Relaxed structures from a DFT study of one Ta atom on free-standing monolayer GaSe with one Se vacancy in the upper face

They can include metastable forms and reference structures, such as a clean host or a free molecule. Learned potentials proposed many of the starting structures, and made any amorphous part.

A slab (Ga32Se31Ta, net moment 3 μB), relaxed in r2SCAN+rVV10:
64
Lattice="15.0029 0 0 -7.5014 12.9929 0 0 0 19" pbc="T T F"
Se -3.674 12.937 6.947
Se 3.671 12.938 6.948
Se 15.001 0 6.992
Se -1.881 3.299 7.011
Se 1.878 3.299 7.011
Se 5.631 3.263 7.133
Se 9.369 3.263 7.133
Se -0.002 6.485 7.139
Se -1.879 9.718 7.098
Se 1.875 9.718 7.098
Se -0.002 12.975 7.087
Se 3.775 6.513 7.178
Se 7.5 6.528 7.154
Se 11.224 6.513 7.178
Se 5.679 9.79 7.238
Se 9.321 9.789 7.238
Ga 1.944 1.075 8.028
Ga 13.056 1.075 8.029
Ga 5.611 1.056 8.216
Ga 9.388 1.056 8.216
Ga -0.002 4.3 8.25
Ga -0.002 10.803 8.249
Ga 3.719 4.314 8.253
Ga 11.28 4.314 8.254
Ga 7.5 4.363 8.296
Ga -1.875 7.581 8.291
Ga 1.871 7.581 8.291
Ga 5.645 7.612 8.348
Ga 9.354 7.612 8.348
Ga -3.733 10.84 8.26
Ga 3.73 10.84 8.26
Ga 7.5 10.971 8.498
Ga 1.933 0.863 10.43
Ga 13.067 0.863 10.431
Ga 5.633 1.058 10.65
Ga 9.366 1.058 10.65
Ga -0.002 4.34 10.699
Ga 3.75 4.262 10.7
Ga 11.249 4.262 10.7
Ga 7.5 4.375 10.728
Ga -1.879 7.574 10.718
Ga 1.876 7.574 10.718
Ga -3.737 10.821 10.7
Ga -0.002 10.793 10.684
Ga 3.734 10.821 10.7
Ga 5.651 7.634 10.776
Ga 9.348 7.634 10.776
Ga 7.5 11.423 10.983
Se 3.768 0.012 11.827
Se 11.231 0.012 11.828
Se 5.629 3.216 11.847
Se 9.37 3.216 11.847
Se -0.002 12.975 11.815
Se -1.728 3.117 11.935
Se 1.725 3.118 11.935
Se 3.734 6.439 11.861
Se 11.266 6.439 11.861
Se -0.002 6.493 11.867
Se 7.5 6.51 11.947
Se -1.874 9.737 11.872
Se 1.871 9.737 11.872
Se -5.643 9.845 11.864
Se 5.639 9.845 11.863
Ta -0.001 1.041 12.053

A slab (Ga32Se31Ta, net moment 3 μB), relaxed in r2SCAN+rVV10:
64
Lattice="15.0029 0 0 -7.5014 12.9929 0 0 0 19" pbc="T T F"
Se -0.002 0.172 6.79
Se -5.49 9.687 6.893
Se 5.486 9.687 6.894
Se 3.752 0.006 7.228
Se 7.5 0.01 7.21
Se 11.247 0.005 7.227
Se 1.88 3.24 7.249
Se 13.119 3.24 7.248
Se 5.627 3.263 7.216
Se 9.372 3.262 7.217
Se -0.002 6.483 7.187
Se -1.866 9.743 7.239
Se 1.862 9.743 7.239
Se 3.748 6.492 7.277
Se 7.5 6.521 7.256
Se 11.25 6.492 7.277
Ga 7.5 10.868 7.545
Ga 5.622 7.677 8.324
Ga 9.377 7.678 8.324
Ga -3.79 10.818 8.325
Ga 3.786 10.818 8.325
Ga 1.793 1.028 8.368
Ga 13.205 1.028 8.367
Ga 5.629 1.095 8.374
Ga 9.371 1.095 8.375
Ga -0.002 4.333 8.39
Ga 3.748 4.306 8.407
Ga 7.499 4.329 8.386
Ga 11.251 4.307 8.407
Ga -1.842 7.569 8.384
Ga 1.838 7.569 8.385
Ga -0.002 10.851 8.385
Ga 7.5 11.318 9.853
Ga 5.632 1.111 10.803
Ga 9.367 1.111 10.804
Ga -0.002 4.259 10.815
Ga 3.715 4.259 10.828
Ga 7.5 4.344 10.816
Ga 11.284 4.259 10.828
Ga -1.838 7.552 10.811
Ga 1.834 7.552 10.811
Ga 5.648 7.7 10.787
Ga 9.351 7.702 10.787
Ga -3.741 10.833 10.794
Ga -0.002 10.847 10.811
Ga 3.736 10.833 10.794
Ga 1.548 0.674 10.854
Ga 13.45 0.675 10.852
Se 1.83 3.061 11.88
Se 13.169 3.061 11.88
Se 3.775 6.524 11.906
Se 11.224 6.525 11.906
Se 7.5 6.572 11.917
Se -1.872 9.734 11.944
Se 1.868 9.734 11.944
Se -3.755 12.989 11.9
Se 3.752 12.989 11.901
Se 7.5 0.015 11.974
Se 5.634 3.264 11.993
Se 9.365 3.264 11.993
Se -0.002 6.437 11.999
Se -5.663 9.93 12.074
Se 5.659 9.929 12.073
Ta 7.497 11.743 12.21

A slab (Ga32Se31Ta, net moment 3 μB), relaxed in r2SCAN+rVV10:
64
Lattice="15.0029 0 0 -7.5014 12.9929 0 0 0 19" pbc="T T F"
Se 0.102 0.062 6.713
Se -1.863 3.302 6.987
Se 1.912 3.343 6.959
Se -5.574 9.732 6.987
Se -3.651 12.98 6.958
Se 9.384 3.226 7.146
Se 5.655 3.267 7.071
Se -3.748 6.501 7.087
Se 0.027 6.545 7.053
Se 7.483 6.516 7.146
Se -1.821 9.746 7.053
Se 7.58 0.011 7.158
Se 11.338 0.001 7.223
Se 3.797 6.561 7.158
Se 1.944 9.785 7.194
Se 5.67 9.819 7.222
Ga 1.929 1.115 8.021
Ga 13.377 1.128 8.102
Ga 7.665 11.025 8.101
Ga 5.637 1.091 8.213
Ga 3.761 4.338 8.214
Ga 11.286 4.329 8.233
Ga 0.019 4.358 8.166
Ga -1.858 7.591 8.227
Ga 9.389 7.614 8.233
Ga -3.718 10.834 8.166
Ga 9.452 1.078 8.33
Ga 7.502 4.333 8.279
Ga 1.876 7.589 8.281
Ga 5.658 7.649 8.331
Ga 0.008 10.826 8.281
Ga 3.803 10.858 8.402
Ga 1.623 0.935 10.457
Ga 13.664 0.871 10.508
Ga 7.587 11.407 10.505
Ga 5.527 1.078 10.64
Ga 3.694 4.247 10.64
Ga -0.042 4.285 10.6
Ga -3.812 10.816 10.6
Ga 7.474 4.317 10.711
Ga 11.273 4.274 10.659
Ga 1.807 7.516 10.706
Ga -1.904 7.564 10.661
Ga 9.335 7.63 10.659
Ga -0.089 10.803 10.705
Ga 9.323 1.079 10.768
Ga 5.593 7.534 10.769
Ga 3.612 10.748 10.851
Se 3.584 0.005 11.699
Se 1.794 3.1 11.698
Se 13.156 3.086 11.708
Se 9.249 9.855 11.706
Se 5.58 3.223 11.834
Se -0.061 6.421 11.827
Se 3.689 6.405 11.843
Se 11.218 6.48 11.793
Se -1.971 9.732 11.827
Se -0.108 12.988 11.843
Se 9.376 3.256 11.873
Se 7.506 6.495 11.873
Se 1.722 9.658 11.915
Se 5.364 9.568 12.287
Ta 5.803 12.01 12.262
Se 3.471 12.858 12.284

A slab (Ga32Se31Ta, net moment 3 μB), relaxed in r2SCAN+rVV10:
64
Lattice="15.0029 0 0 -7.5014 12.9929 0 0 0 19" pbc="T T F"
Se -0.002 0.485 6.77
Se -1.934 3.457 6.925
Se 1.93 3.457 6.925
Se -3.679 12.932 7.063
Se 3.674 12.932 7.062
Se -0.002 12.977 7.149
Se 5.632 3.253 7.166
Se 9.367 3.253 7.166
Se -0.002 6.583 7.172
Se 3.815 6.6 7.224
Se 11.184 6.599 7.224
Se -1.903 9.769 7.229
Se 1.898 9.769 7.229
Se 7.5 6.523 7.263
Se 5.725 9.829 7.494
Se 9.274 9.829 7.495
Ga 2.128 1.337 8.147
Ga 12.872 1.337 8.146
Ta 7.499 11.492 8.122
Ga -0.002 4.356 8.191
Ga 5.628 1.059 8.296
Ga 9.371 1.059 8.296
Ga 7.5 4.31 8.349
Ga 3.75 4.383 8.282
Ga 11.249 4.383 8.282
Ga -1.889 7.608 8.369
Ga 1.885 7.608 8.369
Ga -0.002 10.834 8.355
Ga -3.737 10.88 8.442
Ga 3.733 10.88 8.441
Ga 5.667 7.568 8.492
Ga 9.333 7.567 8.493
Ga 7.5 12.618 10.426
Ga 1.951 1.048 10.535
Ga 13.048 1.048 10.534
Ga -0.002 4.255 10.641
Ga 5.617 1.024 10.733
Ga 9.383 1.024 10.733
Ga 3.696 4.248 10.716
Ga 11.304 4.248 10.716
Ga 7.5 4.266 10.776
Ga -1.876 7.543 10.795
Ga 1.872 7.543 10.795
Ga -0.002 10.796 10.786
Ga 5.604 7.467 10.924
Ga 9.395 7.467 10.924
Ga -3.762 10.799 10.88
Ga 3.758 10.799 10.879
Ga 7.5 10.668 11.649
Se 1.823 3.143 11.828
Se 13.176 3.142 11.828
Se 3.716 0.016 11.908
Se 11.283 0.016 11.907
Se 5.594 3.191 11.879
Se 9.406 3.191 11.879
Se -0.002 6.4 11.873
Se -0.002 12.97 11.917
Se 3.687 6.364 11.96
Se 7.5 6.38 12.035
Se 11.313 6.363 11.96
Se -1.849 9.703 11.973
Se 1.845 9.703 11.973
Se -5.45 9.537 12.23
Se 5.447 9.538 12.229

A slab (Ga32Se31Ta, net moment 1 μB), relaxed in r2SCAN+rVV10:
64
Lattice="15.0029 0 0 -7.5014 12.9929 0 0 0 19" pbc="T T F"
Se 5.653 9.15 6.228
Ta 5.607 11.089 7.5
Se 7.376 12.941 7.601
Se 5.597 3.248 7.837
Se -1.876 3.313 7.782
Se 3.772 12.933 7.8
Se 1.839 3.193 7.927
Se 9.369 3.234 7.873
Se -3.73 6.517 7.869
Se 0.002 6.521 7.864
Se 3.72 6.535 7.89
Se 7.517 6.545 7.859
Se -5.591 9.773 7.886
Se -1.855 9.77 7.934
Se 1.886 9.786 7.928
Se -0.03 12.991 7.938
Se -3.794 12.983 7.969
Ga 5.619 7.896 8.757
Ga 13.13 1.174 8.985
Ga 3.745 4.336 9.033
Ga 11.259 4.345 9.004
Ga -0.02 4.362 9.038
Ga 7.451 4.353 8.998
Ga 9.411 7.608 9.025
Ga 5.586 1.121 9.082
Ga 9.3 1.104 9.095
Ga -1.857 7.591 9.06
Ga 1.84 7.611 9.056
Ga -3.741 10.806 9.128
Ga 0.014 10.824 9.122
Ga 1.817 1.03 9.155
Ga 7.526 10.653 9.199
Ga 3.757 10.646 9.26
Ga 5.669 7.84 11.294
Ga 13.449 1.15 11.446
Ga 7.438 4.348 11.423
Ga 11.263 4.348 11.435
Ga 1.182 0.693 11.533
Ga 5.526 1.105 11.516
Ga 9.447 1.111 11.533
Ga 3.694 4.287 11.457
Ga 0.004 4.37 11.475
Ga -1.84 7.603 11.499
Ga 9.412 7.63 11.453
Ga 1.871 7.654 11.489
Ga -3.726 10.829 11.561
Ga 0.047 10.843 11.555
Ga 3.762 10.904 11.65
Ga 7.794 11.108 11.592
Se 1.791 3.127 12.528
Se 3.835 6.584 12.453
Se 7.445 6.578 12.458
Se 3.573 0.032 12.571
Se 7.505 0.05 12.636
Se 11.431 0.134 12.622
Se -1.875 3.295 12.62
Se 5.591 3.282 12.649
Se 9.354 3.314 12.587
Se -3.738 6.501 12.611
Se 5.785 9.932 12.631
Se 0.036 6.522 12.655
Se -1.829 9.757 12.688
Se -5.544 9.707 12.76
Se 1.896 9.768 12.772

A slab (Ga32Se31Ta, net moment 3 μB), relaxed in r2SCAN+rVV10:
64
Lattice="15.0029 0 0 -7.5014 12.9929 0 0 0 19" pbc="T T F"
Se 0.081 0.049 6.731
Se 1.782 9.692 7.127
Se 1.846 3.299 7.242
Se -0.055 6.464 7.242
Se -1.932 9.715 7.242
Se 5.607 9.749 7.154
Se -3.723 12.944 7.241
Se 3.743 12.976 7.154
Se 7.497 0.001 7.255
Se 5.617 3.244 7.254
Se 9.371 3.258 7.289
Se 3.749 6.494 7.255
Se 7.506 6.488 7.289
Se 11.224 6.481 7.346
Se 13.112 3.113 7.43
Se 9.25 9.802 7.431
Ga 1.776 1.027 8.207
Ga 3.68 10.788 8.224
Ga 13.316 0.734 8.376
Ga 5.607 1.074 8.406
Ga 9.419 1.054 8.366
Ga -0.038 4.321 8.439
Ga 3.733 4.321 8.406
Ga 7.476 4.317 8.442
Ga -1.883 7.576 8.434
Ga 1.837 7.569 8.353
Ga 5.622 7.632 8.366
Ga -3.78 10.802 8.439
Ga -0.03 10.801 8.353
Ga 7.292 11.169 8.377
Ga 11.254 4.284 8.471
Ga 9.335 7.606 8.471
Ga 1.328 0.768 10.636
Ta 6.288 12.295 10.618
Ga 3.613 10.749 10.662
Ga 5.534 1.067 10.831
Ga 9.427 1.084 10.797
Ga 3.691 4.262 10.831
Ga 1.883 7.602 10.787
Ga 5.651 7.624 10.797
Ga 0.022 10.825 10.787
Ga 7.447 4.301 10.88
Ga 11.19 4.359 10.893
Ga 0.044 4.458 10.87
Ga 9.369 7.513 10.893
Ga -1.849 7.596 10.87
Ga -3.62 10.804 10.87
Ga 13.567 1.644 11.201
Ga 8.204 10.929 11.202
Se 5.607 9.924 11.84
Se 3.894 12.889 11.839
Se 3.535 0.003 11.859
Se 1.769 3.063 11.859
Se 3.751 6.503 11.937
Se 0.004 12.991 11.937
Se 5.563 3.213 12.03
Se 9.35 3.214 12.036
Se -3.746 6.501 12.04
Se 7.457 6.493 12.036
Se 0.059 6.577 12.045
Se 1.865 9.74 11.971
Se -1.778 9.758 12.046
Se -1.882 3.629 12.269
Se -5.301 9.55 12.268

A slab (Ga32Se31Ta, net moment 3 μB), relaxed in r2SCAN+rVV10:
64
Lattice="15.0029 0 0 -7.5014 12.9929 0 0 0 19" pbc="T T F"
Se 0.043 0.011 6.819
Se 1.902 3.361 7.184
Se 5.544 9.683 7.199
Se -3.661 12.978 7.217
Se 3.68 12.965 7.232
Se 7.504 0.006 7.344
Se 9.374 3.249 7.333
Se 5.63 3.252 7.337
Se 13.107 3.272 7.3
Se -0.019 6.481 7.345
Se 3.752 6.5 7.348
Se 7.499 6.494 7.333
Se 11.239 6.489 7.335
Se 1.858 9.742 7.335
Se 9.383 9.709 7.3
Se -1.908 9.749 7.351
Ga 13.141 1.003 8.238
Ga 1.937 1.154 8.159
Ga 7.407 10.837 8.221
Ga 5.627 1.084 8.487
Ga 9.388 1.082 8.484
Ga 0.009 4.291 8.482
Ga 3.746 4.331 8.482
Ga 7.504 4.333 8.492
Ga 11.249 4.327 8.495
Ga -1.892 7.575 8.492
Ga 1.856 7.578 8.485
Ga 5.628 7.59 8.48
Ga 9.372 7.575 8.496
Ga -0.015 10.824 8.487
Ga 3.764 10.833 8.467
Ga -3.791 10.859 8.491
Ta 0.094 0.019 9.623
Ga 5.614 1.091 10.922
Ga 9.403 1.088 10.917
Ga 0.01 4.28 10.931
Ga 3.746 4.314 10.919
Ga 7.506 4.333 10.919
Ga 11.255 4.316 10.926
Ga -1.888 7.576 10.917
Ga 1.86 7.581 10.908
Ga 5.643 7.6 10.915
Ga 9.365 7.584 10.928
Ga -0.01 10.824 10.911
Ga 3.784 10.844 10.915
Ga -3.798 10.863 10.939
Ga 13.31 0.935 11.136
Ga 1.766 1.044 11.23
Ga 7.442 11.023 11.162
Se 3.755 6.499 12.039
Se 1.878 9.751 12.049
Se 7.508 0.007 12.05
Se 9.375 3.246 12.081
Se 13.125 3.229 12.089
Se 5.63 3.253 12.074
Se -0.009 6.479 12.055
Se 7.496 6.494 12.081
Se 11.244 6.49 12.075
Se 5.6 9.729 12.145
Se 9.358 9.742 12.102
Se -1.899 9.753 12.056
Se 3.746 12.986 12.117
Se 3.788 0.005 12.165
Se 1.894 3.295 12.181

A slab (Ga32Se31Ta, net moment 3 μB), relaxed in r2SCAN+rVV10:
64
Lattice="15.0029 0 0 -7.5014 12.9929 0 0 0 19" pbc="T T F"
Se 1.857 3.326 7.028
Se -5.528 9.64 6.956
Se 5.55 9.721 7.029
Se -3.611 12.96 6.956
Se -1.864 3.333 7.104
Se 3.721 6.513 7.124
Se 3.682 12.94 7.104
Se 7.538 0.02 7.15
Se 9.388 3.241 7.23
Se 5.613 3.257 7.153
Se -0.014 6.49 7.191
Se 7.487 6.503 7.153
Se 11.253 6.455 7.15
Se -1.862 9.736 7.15
Se 1.874 9.76 7.191
Se -7.269 12.858 7.594
Ta 13.121 1.086 8.164
Ga -3.777 10.842 8.217
Ga 5.642 1.065 8.279
Ga 2.29 1.25 8.291
Ga 7.477 4.344 8.317
Ga 3.716 4.357 8.275
Ga -1.902 7.578 8.318
Ga 1.862 7.586 8.322
Ga 5.586 7.596 8.275
Ga 9.4 7.574 8.279
Ga 7.564 10.384 8.291
Ga -0.013 10.85 8.318
Ga 9.369 1.081 8.398
Ga 0.055 4.322 8.36
Ga 11.249 4.338 8.398
Ga 3.785 10.784 8.36
Ga 14.733 0.156 10.224
Ga 12.479 1.457 10.551
Ga 5.537 1.081 10.72
Ga 1.872 1.229 10.681
Ga 3.69 4.357 10.717
Ga 7.458 4.356 10.737
Ga -1.934 7.61 10.745
Ga 1.842 7.598 10.748
Ga 5.572 7.618 10.718
Ga 9.333 7.657 10.72
Ga 7.373 10.757 10.682
Ga -3.854 10.887 10.669
Ga -0.056 10.862 10.745
Ga 9.296 1.062 10.834
Ga -0.05 4.319 10.806
Ga 11.229 4.411 10.834
Ga 3.735 10.876 10.806
Se -1.967 9.797 11.844
Se 3.654 0.026 11.88
Se 7.392 0.011 11.941
Se 5.569 3.262 11.857
Se 9.324 3.278 11.915
Se -0.049 6.528 11.892
Se 3.72 6.514 11.886
Se 7.461 6.538 11.857
Se 11.187 6.585 11.941
Se 1.823 9.77 11.892
Se 9.305 9.815 11.88
Se 11.166 0.01 12.044
Se 1.857 3.31 11.961
Se 13.076 3.317 12.044
Se 5.563 9.729 11.961

A slab (Ga32Se31Ta, net moment 3 μB), relaxed in r2SCAN+rVV10:
64
Lattice="15.0029 0 0 -7.5014 12.9929 0 0 0 19" pbc="T T F"
Se -7.455 12.93 6.505
Se 1.897 3.232 6.615
Se -0.019 6.556 6.601
Se -5.573 9.677 6.584
Se 5.574 9.698 6.617
Se 3.794 0 6.704
Se 3.736 6.458 6.731
Se 7.511 6.47 6.7
Se -1.864 9.748 6.688
Se 1.871 9.764 6.687
Se 7.554 0.022 6.76
Se 11.317 0.013 6.826
Se 5.656 3.246 6.764
Se 13.147 3.168 6.862
Se 9.468 3.261 6.914
Se 11.267 6.392 6.884
Ga 0.062 4.399 7.735
Ga 7.521 10.76 7.699
Ga 1.838 1.04 7.751
Ga 3.718 4.283 7.847
Ga 1.848 7.595 7.824
Ga 5.632 7.575 7.833
Ga -3.765 10.798 7.818
Ga 5.653 1.069 7.898
Ga 7.521 4.351 7.931
Ga -1.855 7.599 7.873
Ga 9.357 7.591 7.872
Ga 0.004 10.827 7.875
Ga 3.759 10.794 7.883
Ga 13.311 0.935 7.965
Ga 9.425 1.058 7.986
Ga 11.366 4.263 8.133
Ga 7.327 11.05 10.118
Ga 1.612 1.068 10.215
Ga -0.05 4.374 10.152
Ga -3.826 10.845 10.246
Ga 13.824 0.497 10.349
Ga 5.602 1.083 10.326
Ga 3.786 4.346 10.299
Ga 7.494 4.362 10.349
Ga -1.904 7.628 10.302
Ga 1.82 7.6 10.255
Ga 5.626 7.606 10.264
Ga 9.27 7.72 10.295
Ga -0.03 10.84 10.311
Ga 3.72 10.828 10.314
Ga 9.47 1.053 10.406
Ga 11.24 4.362 10.609
Se 3.591 0.03 11.353
Se -0.025 6.479 11.418
Se 3.716 6.519 11.411
Se -1.94 9.793 11.448
Se 5.633 9.765 11.399
Se 9.206 9.939 11.367
Se 3.932 12.966 11.436
Se 5.611 3.26 11.488
Se 7.467 6.54 11.481
Se -3.844 6.674 11.476
Se 1.834 9.732 11.46
Se -0.013 12.988 11.498
Se 9.293 3.235 11.566
Ta -0.338 2.466 11.814
Se 2.043 3.17 11.797
Se 12.687 3.603 12.495

A slab (Ga32Se31Ta, net moment 3 μB), relaxed in r2SCAN+rVV10:
64
Lattice="15.0029 0 0 -7.5014 12.9929 0 0 0 19" pbc="T T F"
Se 9.267 3.23 6.627
Se -3.779 6.595 6.593
Se 3.714 0.009 6.711
Se 5.552 3.264 6.745
Se 13.099 3.289 6.706
Se 7.458 6.539 6.732
Se -1.892 9.766 6.744
Se 5.558 9.792 6.735
Se 9.35 9.787 6.683
Se 7.448 0.002 6.753
Se 3.726 6.533 6.751
Se 1.866 9.79 6.801
Se 11.274 0.098 6.921
Se 1.798 3.318 6.851
Se -0.009 6.477 6.86
Se 14.865 0.097 7.018
Ga 11.143 4.423 7.725
Ga 7.464 4.349 7.847
Ga 9.374 7.616 7.843
Ga 1.877 1.113 7.889
Ga 5.57 1.095 7.897
Ga 9.301 1.123 7.899
Ga 3.723 4.385 7.931
Ga -1.934 7.594 7.884
Ga 1.876 7.612 7.944
Ga 5.595 7.634 7.901
Ga -3.79 10.84 7.881
Ga -0.038 10.843 7.928
Ga 7.472 10.789 7.911
Ga -0.14 4.306 8.021
Ga 3.736 10.896 7.955
Ga 12.988 1.367 8.288
Ga 11.285 4.034 10.104
Ga 5.57 1.087 10.336
Ga 9.201 1.128 10.335
Ga 2.017 1.182 10.324
Ga 7.483 4.358 10.28
Ga -1.924 7.521 10.31
Ga 9.44 7.519 10.282
Ga 5.631 7.636 10.337
Ga -3.78 10.815 10.32
Ga 7.52 10.819 10.339
Ga 3.792 4.392 10.353
Ga 1.889 7.588 10.366
Ga -0.048 10.803 10.357
Ga 3.753 10.797 10.391
Ga 14.657 0.308 10.535
Ga -0.03 4.241 10.516
Ta 12.605 1.759 10.929
Se 11.276 6.28 11.365
Se 7.512 6.518 11.44
Se 5.639 3.261 11.482
Se 9.32 3.276 11.465
Se -0.003 6.515 11.49
Se 3.777 6.543 11.534
Se -1.926 9.698 11.481
Se 9.382 9.702 11.479
Se 1.845 9.751 11.539
Se -3.778 12.968 11.536
Se -0.095 12.971 11.524
Se 1.977 3.275 11.562
Se 5.638 9.787 11.563
Se 3.535 12.985 11.663
Se -1.457 3.348 12.407

A slab (Ga32Se31Ta, net moment 3 μB), relaxed in r2SCAN+rVV10:
64
Lattice="15.0029 0 0 -7.5014 12.9929 0 0 0 19" pbc="T T F"
Se 2.08 3.377 6.712
Se 7.529 12.815 6.995
Se -5.564 9.651 7.214
Se 5.724 3.238 7.31
Se 3.743 6.529 7.327
Se 7.544 6.455 7.35
Se 5.589 9.687 7.271
Se 1.859 9.773 7.35
Se 7.55 0.02 7.413
Se 9.48 3.23 7.429
Se -3.699 6.438 7.435
Se 0.001 6.501 7.411
Se -1.876 9.759 7.393
Se 3.631 0.098 7.508
Se 3.808 12.962 7.496
Se -1.754 3.151 7.96
Ga 1.551 1.423 8.189
Ga 3.735 4.272 8.287
Ga 0.493 4.307 8.4
Ga 7.549 10.718 8.38
Ga 13.368 0.717 8.536
Ga 5.625 1.097 8.501
Ga 7.559 4.306 8.534
Ga 1.879 7.625 8.506
Ga 5.647 7.554 8.468
Ga 9.395 7.577 8.512
Ga -3.823 10.828 8.469
Ga 0.001 10.841 8.547
Ga 9.429 1.088 8.627
Ga -1.877 7.59 8.591
Ga 3.771 10.741 8.555
Ga 11.198 4.371 8.745
Ta -0.21 2.471 10.109
Ga 3.592 4.251 10.756
Ga 7.246 10.85 10.839
Ga 1.669 0.969 10.906
Ga 5.649 1.134 10.919
Ga 5.58 7.482 10.887
Ga 1.856 7.687 10.941
Ga -3.893 10.818 10.885
Ga 7.503 4.299 10.967
Ga -1.978 7.723 11.026
Ga 9.289 7.667 10.953
Ga 3.77 10.807 10.991
Ga -0.026 10.887 10.978
Ga 13.925 0.15 11.059
Ga 9.534 1.102 11.056
Ga 11.191 4.431 11.153
Ga -0.225 4.774 11.185
Se 3.591 0.043 11.955
Se 1.713 3.255 12.036
Se 5.508 3.29 12.025
Se 3.66 6.394 11.973
Se 7.515 0.05 12.133
Se 7.464 6.473 12.09
Se 5.563 9.572 12.097
Se 1.853 9.814 12.149
Se -1.983 9.896 12.126
Se 9.19 9.874 12.058
Se 4.024 12.985 12.057
Se 9.334 3.247 12.239
Se 13.062 3.303 12.157
Se -3.845 6.658 12.204
Se -0.043 6.819 12.288

A slab (Ga32Se31Ta, net moment 3 μB), relaxed in r2SCAN+rVV10:
64
Lattice="15.0029 0 0 -7.5014 12.9929 0 0 0 19" pbc="T T F"
Se 7.597 12.818 6.689
Se -5.517 9.637 6.858
Se 5.587 9.642 6.862
Se 3.738 12.898 6.899
Se 5.654 3.228 7.012
Se 1.881 3.259 6.976
Se 3.729 6.451 7.009
Se 7.527 6.46 7.002
Se -1.84 9.676 7.026
Se 1.836 9.664 6.993
Se -3.67 12.956 7.011
Se 0.037 12.968 7.01
Se 9.434 3.26 7.136
Se 13.088 3.12 7.215
Se 11.296 6.391 7.222
Se -0.012 6.357 7.255
Ga 13.259 0.691 8.008
Ga 1.879 0.964 8.031
Ga 7.552 10.669 7.96
Ga 5.623 7.541 8.12
Ga 3.752 10.738 8.082
Ga 9.432 1.026 8.153
Ga 5.685 1.074 8.218
Ga 3.764 4.289 8.164
Ga 7.487 4.327 8.207
Ga 1.905 7.547 8.226
Ga 9.364 7.589 8.184
Ga -3.738 10.766 8.162
Ga 0.009 10.801 8.186
Ga 0.043 4.147 8.342
Ga -1.858 7.58 8.303
Ga 11.252 4.263 8.415
Ta 13.347 2.642 9.925
Ga 0.872 1.82 10.052
Ga 7.352 10.918 10.382
Ga 3.775 10.864 10.517
Ga 13.902 0.202 10.572
Ga 5.588 1.073 10.646
Ga 9.466 1.111 10.571
Ga 3.753 4.333 10.598
Ga 7.467 4.363 10.633
Ga 5.606 7.567 10.553
Ga 1.933 7.673 10.647
Ga 9.28 7.76 10.607
Ga -0.006 10.88 10.624
Ga -3.802 10.993 10.586
Ga -1.911 7.741 10.709
Ga 11.226 4.442 10.92
Ga -0.089 4.543 11.014
Se 11.546 0.118 11.533
Se 3.639 0.129 11.608
Se 5.61 9.73 11.657
Se 9.232 9.971 11.678
Se 7.592 0.049 11.753
Se 9.322 3.247 11.814
Se 1.853 3.279 11.758
Se 5.611 3.271 11.781
Se 3.758 6.495 11.767
Se 7.48 6.547 11.759
Se -3.848 6.693 11.821
Se -1.926 9.891 11.804
Se 1.919 9.85 11.766
Se 0.015 6.752 11.896
Se -1.986 3.499 12.311

A slab (Ga32Se31Ta, net moment 1 μB), relaxed in r2SCAN+rVV10:
64
Lattice="15.0029 0 0 -7.5014 12.9929 0 0 0 19" pbc="T T F"
Se 0.14 0.033 6.981
Se -3.53 12.913 6.956
Se 1.873 3.265 7.149
Se 0.018 6.582 7.114
Se 5.641 3.243 7.233
Se -1.832 3.292 7.197
Se 7.499 6.492 7.22
Se -5.623 9.745 7.161
Se -1.846 9.714 7.196
Se 1.865 9.727 7.196
Se 5.617 9.747 7.216
Se 0.059 12.973 7.21
Se 9.388 3.227 7.255
Se 3.752 6.499 7.253
Se 11.242 6.469 7.257
Se 3.79 12.962 7.569
Ga 2.126 0.961 8.132
Ga 5.651 1.039 8.326
Ga 3.717 4.301 8.333
Ga 0.019 4.48 8.297
Ga -3.734 10.832 8.288
Ga 7.504 4.344 8.395
Ga 11.281 4.299 8.415
Ga -1.864 7.566 8.365
Ga 1.857 7.582 8.377
Ga 5.641 7.593 8.388
Ga 9.362 7.617 8.373
Ga 3.72 10.641 8.448
Ga 0.004 10.807 8.38
Ga 7.534 10.908 8.375
Ga 9.299 1.104 8.465
Ga -0.691 1.649 8.63
Ga 12.457 0.244 9.605
Ga 1.779 0.707 10.543
Ga -0.1 4.401 10.729
Ga -3.799 10.833 10.733
Ga 5.58 1.042 10.77
Ga 3.637 4.231 10.76
Ga 11.181 4.341 10.847
Ga 7.442 4.359 10.831
Ga -1.891 7.574 10.8
Ga 1.824 7.569 10.819
Ga 5.608 7.594 10.823
Ga 9.292 7.715 10.801
Ga -0.024 10.811 10.818
Ga 7.296 11.42 10.79
Ga 9.309 1.133 10.891
Ga 3.722 10.664 10.903
Ta 14.238 1.14 11.146
Se 11.405 0.033 11.811
Se 1.567 2.963 11.787
Se 9.235 9.937 11.836
Se 5.537 3.214 11.931
Se 3.684 6.415 11.926
Se 11.183 6.56 11.931
Se -1.932 9.748 11.924
Se -3.794 12.976 11.912
Se -1.903 3.343 11.992
Se 9.307 3.279 12.042
Se -0.023 6.518 11.996
Se 7.472 6.52 11.984
Se 1.809 9.714 12.044
Se 5.665 9.765 11.973
Se -0.032 12.969 12.002
